Relaxed point defects in Ti2Sn3O10 (P-421m)

Each is one defect in a periodic cell, named by the atoms that it adds and removes. Nearby atoms may have rearranged, and its site needn't be the most stable one. Unless it was free, the lattice is the bulk crystal's, which may come from another functional.

Sn in place of one O atom (O79Sn25Ti16, charge +6), loosely relaxed in r2SCAN:
120
Lattice="9.3872 0 0 0 9.3872 0 0 0 15.5526" pbc="T T T"
O 3.346 5.701 0.603
Ti 9.295 7.538 0.624
Ti 0.03 1.858 0.706
Ti 4.688 2.188 0.738
Ti 4.694 7.212 0.674
O 7.991 0.764 0.79
O 3.281 0.928 0.785
O 1.754 3.741 0.789
O 6.12 3.755 0.774
Sn 0.035 4.693 0.817
O 7.755 5.729 0.813
O 6.143 8.425 0.762
O 1.397 8.597 0.778
O 8.622 3.322 2.138
Ti 2.811 4.856 2.082
O 5.632 1.356 2.185
O 3.832 3.296 2.241
O 0.971 5.841 2.245
O 5.39 6.003 2.241
O 3.74 7.942 2.196
O 8.459 7.964 2.232
O 0.99 1.444 2.281
Ti 6.734 4.734 2.297
Ti 6.926 9.287 2.283
Ti 2.418 9.375 2.3
O 7.848 0.847 3.726
O 3.277 0.851 3.746
O 7.862 5.593 3.672
O 1.469 8.437 3.71
Sn 9.238 2.237 3.771
Sn 4.722 2.288 3.82
O 6.179 3.716 3.774
O 3.17 5.524 3.798
Sn 0.017 6.959 3.761
Sn 4.641 7.05 3.847
O 6.125 8.435 3.751
O 0.964 1.517 5.302
O 3.727 3.228 5.348
O 8.594 3.351 5.314
O 8.505 7.907 5.346
O 5.606 1.383 5.392
Sn 7.066 4.721 5.391
O 0.896 6.014 5.35
O 5.554 6.088 5.388
O 3.74 7.92 5.416
Sn 7.065 9.341 5.413
Sn 2.317 9.374 5.396
Sn 2.464 4.776 5.547
O 7.998 0.931 6.95
O 3.249 0.908 6.973
Sn 4.703 2.32 7.004
Sn 0.041 2.374 6.991
O 6.154 3.747 6.953
O 1.485 3.792 7.016
O 7.951 5.602 6.993
Sn 0.007 7.016 7.001
Sn 4.74 7.069 7.04
O 1.417 8.468 6.979
O 6.173 8.467 6.999
O 3.306 5.654 7.098
Sn 7.089 0.023 8.595
O 0.936 1.441 8.593
O 5.629 1.419 8.602
O 3.808 3.266 8.6
O 8.504 3.262 8.602
Sn 7.041 4.661 8.597
O 0.925 6.115 8.614
O 5.635 6.117 8.618
O 3.812 7.983 8.623
O 8.49 7.958 8.593
Sn 2.355 9.384 8.595
Sn 2.368 4.694 8.658
O 3.243 0.93 10.233
O 8.003 0.915 10.226
Sn 0.035 2.344 10.198
Sn 4.704 2.335 10.183
O 1.469 3.762 10.248
O 6.145 3.763 10.239
O 3.292 5.623 10.248
O 7.96 5.604 10.218
Sn 9.38 7.043 10.19
Sn 4.735 7.054 10.192
O 1.42 8.477 10.219
O 6.179 8.471 10.219
O 5.623 1.421 11.836
Sn 2.37 4.698 11.798
Sn 7.069 4.703 11.802
O 3.809 7.962 11.842
Sn 2.314 9.381 11.796
Sn 7.103 9.378 11.79
O 0.895 1.469 11.916
O 3.825 3.237 11.887
O 8.538 3.269 11.873
O 0.883 6.112 11.865
O 5.612 6.156 11.884
O 8.513 7.909 11.901
Ti 4.739 2.279 13.247
Ti 0.003 2.418 13.328
Ti 9.371 6.919 13.314
Ti 4.686 7.082 13.251
O 3.314 0.93 13.395
O 7.939 1.028 13.438
O 6.147 3.707 13.395
O 3.291 5.679 13.381
O 1.466 8.382 13.445
O 6.095 8.476 13.39
O 1.442 3.798 13.455
O 7.978 5.579 13.476
Ti 6.964 0.049 14.738
Ti 2.639 4.546 14.727
O 8.438 8.074 14.706
Ti 2.392 9.379 14.75
O 0.96 1.362 14.763
O 3.898 3.248 14.802
Ti 6.745 4.744 14.825
O 5.559 6.14 14.812
O 3.808 8.013 14.831
O 5.612 1.399 14.859
O 8.663 3.276 15.049
O 0.74 6.141 15.042

Sn in place of one O atom (O79Sn25Ti16, charge +3, atomic moments summing to 0.8 μB), loosely relaxed in r2SCAN:
120
Lattice="9.3872 0 0 0 9.3872 0 0 0 15.5526" pbc="T T T"
Ti 4.662 2.347 0.633
O 3.322 5.665 0.642
Ti 4.77 7.096 0.596
O 3.329 0.872 0.703
Ti 9.299 2.328 0.714
O 6.099 3.766 0.723
Ti 9.302 7.035 0.705
O 6.108 8.493 0.739
O 7.919 0.959 0.781
O 1.476 3.881 0.791
O 7.929 5.615 0.756
O 1.491 8.42 0.752
O 1.048 1.376 1.887
Ti 2.592 4.857 2.037
O 8.472 3.349 2.116
Ti 6.871 4.665 2.111
O 8.434 8 2.147
Ti 2.541 9.318 2.069
Ti 6.908 0.048 2.169
O 5.582 1.42 2.184
O 3.724 3.304 2.179
O 5.637 6.096 2.165
O 3.757 7.912 2.204
O 0.921 6.055 2.304
O 7.829 0.824 3.738
O 3.203 0.9 3.727
Sn 0.331 1.318 3.737
O 6.12 3.83 3.72
Sn 0.235 4.068 3.664
O 3.276 5.548 3.723
O 6.107 8.48 3.727
Sn 4.658 2.371 3.759
O 8.078 5.495 3.766
Sn 4.74 7.001 3.759
Sn 9.339 7.189 3.763
O 1.266 8.775 3.759
O 8.507 3.327 5.349
O 0.924 6.219 5.331
O 5.552 1.459 5.364
O 3.735 3.257 5.372
Sn 6.98 4.668 5.407
Sn 2.415 4.788 5.42
O 5.619 6.137 5.385
O 3.782 7.861 5.352
O 8.434 7.992 5.391
Sn 2.49 9.357 5.449
Sn 6.938 9.379 5.394
O 1.051 1.395 5.595
O 7.917 0.964 6.941
O 3.353 0.859 7.041
Sn 4.683 2.368 7.016
Sn 9.363 2.401 7.005
O 6.114 3.788 7.008
O 1.407 3.858 6.976
O 3.286 5.627 7.021
O 7.946 5.621 6.971
Sn 4.714 7.051 7.034
Sn 9.376 7.063 7.001
O 1.487 8.431 6.989
O 6.1 8.503 7.011
Sn 7.057 0.049 8.595
O 0.91 1.455 8.592
O 5.626 1.475 8.612
O 3.75 3.269 8.602
O 8.473 3.282 8.618
Sn 2.323 4.711 8.614
Sn 7.056 4.722 8.605
O 0.892 6.147 8.612
O 5.623 6.142 8.614
O 3.774 7.952 8.622
O 8.479 7.994 8.593
Sn 2.329 9.385 8.612
O 3.259 0.928 10.206
O 7.963 0.927 10.221
Sn 0.012 2.355 10.215
Sn 4.689 2.366 10.205
O 1.429 3.8 10.224
O 6.116 3.803 10.202
O 3.265 5.625 10.207
O 7.95 5.63 10.223
Sn 4.707 7.06 10.213
Sn 9.37 7.071 10.215
O 1.426 8.492 10.229
O 6.137 8.492 10.197
Sn 2.365 0.027 11.803
Sn 7.024 0.003 11.798
O 8.477 3.251 11.845
Sn 2.362 4.72 11.795
Sn 7.022 4.695 11.797
O 0.898 1.456 11.854
O 5.588 1.462 11.85
O 3.793 3.253 11.852
O 0.892 6.158 11.858
O 5.59 6.155 11.853
O 3.799 7.954 11.851
O 8.486 7.956 11.869
Ti 9.357 2.337 13.321
Ti 4.679 2.351 13.323
Ti 0.009 7.038 13.327
Ti 4.627 7.01 13.322
O 3.285 0.933 13.414
O 7.971 0.949 13.406
O 1.401 3.767 13.37
O 6.096 3.77 13.41
O 3.271 5.64 13.405
O 7.972 5.649 13.39
O 1.411 8.443 13.391
O 6.114 8.473 13.418
Ti 2.237 0.026 14.785
Ti 7.032 0.004 14.778
O 0.912 1.436 14.776
O 5.611 1.455 14.821
O 3.751 3.247 14.819
O 8.483 3.3 14.778
Ti 2.215 4.657 14.788
Ti 7.101 4.694 14.77
O 0.88 6.12 14.822
O 5.635 6.147 14.806
O 3.804 7.952 14.808
O 8.479 7.974 14.851

Sn in place of one O atom (O79Sn25Ti16, charge +5, atomic moments summing to 0.7 μB), loosely relaxed in r2SCAN:
120
Lattice="9.3872 0 0 0 9.3872 0 0 0 15.5526" pbc="T T T"
O 7.904 0.756 0.738
O 3.29 0.904 0.747
Ti 9.32 1.82 0.677
Ti 4.641 2.235 0.698
O 6.108 3.766 0.748
Sn 0.195 4.604 0.728
O 3.171 5.517 0.737
O 7.883 5.649 0.742
Ti 4.715 7.194 0.698
Ti 9.327 7.448 0.68
O 6.08 8.445 0.74
O 1.393 8.572 0.743
O 8.587 3.293 2.039
O 0.905 6.046 2.088
O 0.988 1.431 2.159
O 5.612 1.399 2.16
O 3.77 3.293 2.179
O 5.524 6.077 2.184
O 3.745 7.946 2.179
O 8.424 7.995 2.2
Ti 6.949 0.014 2.308
Ti 6.818 4.73 2.255
Ti 2.413 9.371 2.275
Ti 2.643 4.781 2.395
O 3.249 0.876 3.715
O 7.931 0.942 3.664
Sn 0.036 2.394 3.739
O 1.501 3.843 3.655
O 6.152 3.757 3.717
O 7.91 5.561 3.661
O 1.454 8.454 3.678
O 6.154 8.509 3.739
Sn 4.695 2.317 3.79
O 3.295 5.647 3.827
Sn 9.372 6.993 3.751
Sn 4.726 7.096 3.815
O 0.919 1.447 5.319
O 3.774 3.253 5.345
O 8.513 3.278 5.329
O 0.902 6.102 5.339
O 8.487 7.951 5.328
Sn 7.092 0.027 5.388
O 5.623 1.421 5.353
Sn 2.317 4.659 5.418
Sn 7.067 4.698 5.373
O 5.636 6.137 5.353
O 3.788 7.978 5.369
Sn 2.316 9.37 5.377
O 3.25 0.915 6.957
O 7.974 0.919 6.979
Sn 0.012 2.343 6.974
Sn 4.698 2.337 6.976
O 1.437 3.77 7
O 6.14 3.767 6.951
O 3.268 5.614 6.957
O 7.964 5.597 6.973
Sn 4.713 7.044 6.979
Sn 9.384 7.035 6.974
O 1.426 8.466 6.97
O 6.148 8.477 6.955
O 0.921 1.422 8.581
O 5.61 1.426 8.587
O 8.477 3.249 8.585
O 3.795 3.272 8.581
Sn 2.376 4.719 8.575
Sn 7.041 4.671 8.576
O 0.922 6.128 8.587
O 5.616 6.115 8.582
O 3.795 7.955 8.587
O 8.471 7.95 8.583
Sn 2.359 9.385 8.574
Sn 7.037 9.377 8.576
O 3.249 0.916 10.215
O 7.978 0.916 10.194
Sn 0.016 2.34 10.166
Sn 4.689 2.343 10.167
O 1.444 3.765 10.174
O 6.132 3.77 10.223
O 3.271 5.613 10.214
O 7.953 5.602 10.203
Sn 4.718 7.037 10.165
Sn 9.378 7.037 10.17
O 1.422 8.469 10.201
O 6.148 8.475 10.218
Sn 2.315 4.666 11.742
Sn 7.095 0.025 11.769
O 5.601 1.442 11.839
Sn 7.062 4.692 11.788
O 0.869 6.11 11.848
O 3.808 7.96 11.823
Sn 2.312 9.374 11.778
O 0.905 1.473 11.875
O 3.789 3.236 11.858
O 8.539 3.264 11.856
O 5.615 6.16 11.858
O 8.497 7.923 11.869
Ti 4.724 7.123 13.229
Ti 4.694 2.303 13.253
Ti 0.053 2.425 13.303
O 3.314 5.692 13.271
Ti 9.337 6.946 13.296
O 3.306 0.919 13.382
O 7.95 0.992 13.437
O 6.122 3.72 13.384
O 7.959 5.597 13.445
O 1.436 8.404 13.417
O 6.095 8.464 13.357
O 1.446 3.806 13.465
Ti 6.945 0.029 14.733
Ti 2.678 4.769 14.667
O 8.432 8.007 14.748
Ti 2.393 9.35 14.75
O 0.973 1.395 14.776
O 5.59 1.416 14.824
O 3.795 3.273 14.811
Ti 6.764 4.736 14.82
O 5.51 6.098 14.814
O 3.766 7.945 14.811
O 0.848 6.093 14.926
O 8.625 3.254 14.968
